Relaxed structures: Fm-3m Pt(100) on Cmc21 Bi2GeO5(110)

6 cells of Pt(100) on 1 of Bi2GeO5(110), with [011] along [001]; the film is strained by −0.6% and −3.8% in the plane and +3.2% along its normal. The learned potential PET-MAD placed the film on the substrate, for up to three pairs of terminations. DFT then relaxed up to 6 Å on each side of the interface, with the rest of the substrate held and the rest of the film rigid, and the same atoms of each slab alone.

The interface (16 Bi, 8 Ge, 40 O and 36 Pt atoms), relaxed in r2SCAN+rVV10:
100
Lattice="5.356 0 0 0 8.3015 0 0 0 46.08" pbc="T T F"
Bi 4.975 4.072 7.004
O 3.476 5.552 7.378
O 3.787 2.497 7.587
O 0.701 3.326 8.615
Ge 2.99 6.582 8.691
O 3.189 8.277 8.685
Bi 5.094 1.25 8.808
O 1.252 6.256 8.996
Bi 2.475 3.513 10.08
O 3.907 5.916 10.089
Ge 0.277 6.038 10.488
O 4.147 1.88 10.606
O 1.452 1.786 10.803
O 0.794 4.546 11.181
O 0.457 7.396 11.538
Bi 2.665 0.076 11.671
Bi 5.35 2.529 12.349
O 3.13 3.69 12.383
O 4.139 0.833 13.242
O 1.461 0.799 13.341
O 3.13 6.559 13.387
Ge 2.844 4.867 13.621
Bi 0.017 7.514 14.029
O 1.132 4.69 14.126
O 3.81 4.366 15.054
Bi 2.695 1.542 15.151
Ge 0.166 4.189 15.559
O 0.452 2.497 15.793
O 4.139 8.257 15.839
O 1.461 8.222 15.938
O 0.452 5.366 16.797
Bi 2.695 6.513 16.89
Bi 0.017 0.732 17.465
O 3.13 1.878 17.559
O 4.139 7.324 18.418
O 1.461 7.289 18.516
O 3.13 4.748 18.564
Ge 2.844 3.056 18.797
Bi 0.017 5.703 19.205
O 1.132 2.879 19.302
O 3.81 2.554 20.23
Bi 2.695 8.032 20.327
Ge 0.166 2.378 20.735
O 0.452 0.685 20.968
O 4.139 6.446 21.015
O 1.461 6.411 21.114
O 0.455 3.529 22
Bi 2.718 4.783 22.178
O 3.16 0.077 22.603
Bi 0.017 7.255 22.611
O 4.246 5.553 23.581
O 3.179 2.855 23.81
Ge 2.865 1.165 23.893
O 1.576 5.542 23.927
O 1.17 0.897 24.399
Bi 0.045 3.968 24.417
O 3.85 0.432 25.21
Ge 0.147 0.611 25.817
Bi 2.688 6.22 25.947
O 4.02 4.533 26.059
O 0.555 7.412 26.578
O 0.155 2.098 26.723
O 1.383 4.612 26.668
Bi 2.832 2.893 26.782
Pt 0.852 4.872 28.691
Pt 0.244 7.559 28.667
Pt 0.541 2.092 28.783
Pt 3.067 6.529 28.853
Pt 3.324 0.96 29.117
Pt 3.536 3.792 29.165
Pt 1.996 2.38 31.02
Pt 4.82 5.223 30.978
Pt 1.94 7.914 31
Pt 4.649 7.892 31.048
Pt 2.111 5.169 31.088
Pt 4.706 2.37 31.158
Pt 0.691 0.991 33.084
Pt 3.355 0.971 33.094
Pt 0.718 3.779 33.06
Pt 3.393 3.757 33.1
Pt 0.716 6.543 33.053
Pt 3.396 6.514 33.093
Pt 2.044 2.372 35.102
Pt 4.722 2.372 35.102
Pt 2.044 5.139 35.102
Pt 4.722 5.139 35.102
Pt 2.044 7.907 35.102
Pt 4.722 7.907 35.102
Pt 0.704 0.988 37.125
Pt 3.382 0.988 37.125
Pt 0.704 3.756 37.125
Pt 3.382 3.756 37.125
Pt 0.704 6.523 37.125
Pt 3.382 6.523 37.125
Pt 2.044 2.374 39.099
Pt 4.722 2.374 39.099
Pt 2.044 5.141 39.099
Pt 4.722 5.141 39.099
Pt 2.044 7.908 39.099
Pt 4.722 7.908 39.099

The slab of Cmc21 Bi2GeO5(110) alone (16 Bi, 8 Ge and 40 O atoms), relaxed in r2SCAN+rVV10:
64
Lattice="5.356 0 0 0 8.3015 0 0 0 33.6" pbc="T T F"
Bi 4.975 4.072 6.629
O 3.476 5.552 7.003
O 3.787 2.497 7.212
O 0.701 3.326 8.24
Ge 2.99 6.582 8.316
O 3.189 8.277 8.31
Bi 5.094 1.25 8.433
O 1.252 6.256 8.621
Bi 2.475 3.513 9.705
O 3.907 5.916 9.714
Ge 0.277 6.038 10.113
O 4.147 1.88 10.231
O 1.452 1.786 10.428
O 0.794 4.546 10.806
O 0.457 7.396 11.163
Bi 2.665 0.076 11.297
Bi 5.35 2.529 11.975
O 3.13 3.69 12.008
O 4.139 0.833 12.867
O 1.461 0.799 12.966
O 3.13 6.559 13.013
Ge 2.844 4.867 13.246
Bi 0.017 7.514 13.654
O 1.132 4.69 13.751
O 3.81 4.366 14.679
Bi 2.695 1.542 14.776
Ge 0.166 4.189 15.184
O 0.452 2.497 15.418
O 4.139 8.257 15.465
O 1.461 8.222 15.563
O 0.452 5.366 16.422
Bi 2.695 6.513 16.515
Bi 0.017 0.732 17.091
O 3.13 1.878 17.184
O 4.139 7.324 18.043
O 1.461 7.289 18.142
O 3.13 4.748 18.189
Ge 2.844 3.056 18.422
Bi 0.017 5.703 18.83
O 1.132 2.879 18.927
O 3.81 2.554 19.855
Bi 2.695 8.032 19.952
Ge 0.166 2.378 20.36
O 0.452 0.685 20.593
O 4.139 6.446 20.64
O 1.461 6.411 20.739
O 0.515 3.571 21.576
Bi 2.692 4.729 21.612
Bi 0 7.171 22.309
O 3.133 8.138 22.448
O 3.527 2.692 22.77
O 4.154 5.461 23.18
O 1.499 5.383 23.357
Ge 2.985 1.214 23.48
O 1.261 1.353 23.882
Bi 5.182 3.737 23.893
O 3.966 0.996 24.97
Bi 2.456 6.007 25.141
Ge 0.349 0.669 25.278
O 3.397 3.903 25.337
O 0.549 7.275 25.276
O 1.145 4.752 26.356
O 0.834 1.694 26.595
Bi 2.324 3.185 26.958

The strained slab of Fm-3m Pt(100) alone (36 Pt atoms), relaxed in r2SCAN+rVV10:
36
Lattice="5.356 0 0 0 8.3015 0 0 0 23.04" pbc="T T F"
Pt 0.68 1.038 6.514
Pt 3.358 1.038 6.514
Pt 0.68 3.806 6.514
Pt 3.358 3.804 6.514
Pt 0.68 6.573 6.514
Pt 3.358 6.572 6.514
Pt 2.02 2.421 8.497
Pt 4.698 2.421 8.497
Pt 2.019 5.188 8.496
Pt 4.697 5.188 8.496
Pt 2.02 7.955 8.496
Pt 4.698 7.955 8.496
Pt 0.681 1.034 10.506
Pt 3.359 1.034 10.506
Pt 0.681 3.801 10.506
Pt 3.359 3.801 10.506
Pt 0.681 6.569 10.506
Pt 3.359 6.568 10.506
Pt 2.02 2.415 12.527
Pt 4.698 2.415 12.527
Pt 2.02 5.182 12.527
Pt 4.698 5.182 12.527
Pt 2.02 7.949 12.527
Pt 4.698 7.949 12.527
Pt 0.68 1.031 14.55
Pt 3.358 1.031 14.55
Pt 0.68 3.798 14.55
Pt 3.358 3.798 14.55
Pt 0.68 6.565 14.55
Pt 3.358 6.565 14.55
Pt 2.019 2.417 16.524
Pt 4.697 2.417 16.524
Pt 2.019 5.184 16.524
Pt 4.697 5.184 16.524
Pt 2.019 7.951 16.524
Pt 4.697 7.951 16.524
